Relaxed structures: Fm-3m TaC(100) on P42/mnm MgF2(110)

2 cells of TaC(100) on 1 of MgF2(110), with [011] along [001]; the film is strained by +2.9% and −3.9% in the plane and +0.2% along its normal. The learned potential PET-MAD placed the film on the substrate, for up to three pairs of terminations. DFT then relaxed up to 6 Å on each side of the interface, with the rest of the substrate held and the rest of the film rigid, and the same atoms of each slab alone.

The strained slab of Fm-3m TaC(100) alone (12 C and 12 Ta atoms), relaxed in r2SCAN+rVV10:
24
Lattice="3.0267 0 0 0 6.4861 0 0 0 25.6" pbc="T T F"
C 1.509 1.612 7.154
C 1.509 4.855 7.154
Ta 3.022 3.233 7.358
Ta 3.022 6.476 7.358
C 3.022 3.233 9.426
C 3.022 6.476 9.426
Ta 1.509 1.612 9.493
Ta 1.509 4.855 9.494
Ta 3.022 3.231 11.634
Ta 3.022 6.474 11.634
C 1.509 1.61 11.709
C 1.509 4.853 11.709
Ta 1.509 1.612 13.91
C 3.023 3.233 13.91
Ta 1.509 4.855 13.91
C 3.023 6.476 13.91
Ta 3.024 3.233 16.084
Ta 3.024 6.476 16.084
C 1.511 1.612 16.161
C 1.511 4.855 16.161
Ta 1.514 1.613 18.223
Ta 1.514 4.857 18.223
C 0.001 3.233 18.445
C 0.001 6.476 18.445
